Relaxed crystal structures

Li3GaN2 (Ia-3), relaxed in r2SCAN:
{"group": "Ia-3", "cell": {"a": 9.576}, "sites": [["Li", "48e", 0.1463, 0.3774, 0.1145], ["Ga", "16c", 0.118, 0.118, 0.118], ["N", "8a", 0, 0, 0], ["N", "24d", 0.2274, 0, 0.25]]}

Ga4Si3P3N13 (P-43n), relaxed in r2SCAN:
{"group": "P-43n", "cell": {"a": 8.026}, "sites": [["Ga", "8e", 0.1502, 0.1502, 0.1502], ["Si", "6c", 0.25, 0.5, 0], ["P", "6d", 0.25, 0, 0.5], ["N", "2a", 0, 0, 0], ["N", "24i", 0.1378, 0.1288, 0.3902]]}

Ga4Si3P3N13 (P-43n), relaxed in PBEsol:
{"group": "P-43n", "cell": {"a": 8.03}, "sites": [["Ga", "8e", 0.1494, 0.1494, 0.1494], ["Si", "6c", 0.25, 0.5, 0], ["P", "6d", 0.25, 0, 0.5], ["N", "2a", 0, 0, 0], ["N", "24i", 0.1373, 0.1283, 0.3888]]}

Ga2WN4 (Fd-3m), relaxed in r2SCAN:
{"group": "Fd-3m", "origin": 2, "cell": {"a": 8.446}, "sites": [["W", "8a", 0.125, 0.125, 0.125], ["Ga", "16d", 0.5, 0.5, 0.5], ["N", "32e", 0.2535, 0.2535, 0.2535]]}

Ga2WN4 (R-3), no spin, relaxed in r2SCAN:
{"group": "R-3", "cell": {"a": 14.425, "c": 9.619}, "sites": [["Ga", "18f", 0.0193, 0.2136, 0.083], ["Ga", "18f", 0.0195, 0.2132, 0.4168], ["W", "18f", 0.2104, 0.1927, 0.25], ["N", "18f", 0.0935, 0.2135, 0.2493], ["N", "18f", 0.3301, 0.3301, 0.2507], ["N", "18f", 0.2088, 0.1216, 0.4122], ["N", "18f", 0.2092, 0.1221, 0.0878]]}

Ba3Sr3Ga2N6 (P-6), relaxed in r2SCAN:
{"group": "P-6", "cell": {"a": 7.826, "c": 5.593}, "sites": [["Ba", "3j", 0.357, 0.2826, 0], ["Sr", "3k", 0.6359, 0.7003, 0.5], ["Ga", "1c", "1/3", "2/3", 0], ["Ga", "1f", "2/3", "1/3", 0.5], ["N", "3j", 0.103, 0.4108, 0], ["N", "3k", 0.8979, 0.5888, 0.5]]}

GaHfTaN4 (Imma), relaxed in r2SCAN:
{"group": "Imma", "cell": {"a": 6.233, "b": 6.172, "c": 8.786}, "sites": [["Ta", "4a", 0, 0, 0], ["Hf", "4d", 0.25, 0.25, 0.75], ["Ga", "4e", 0, 0.25, 0.3696], ["N", "8h", 0, 0.9921, 0.2372], ["N", "8i", 0.2311, 0.25, 0.9979]]}
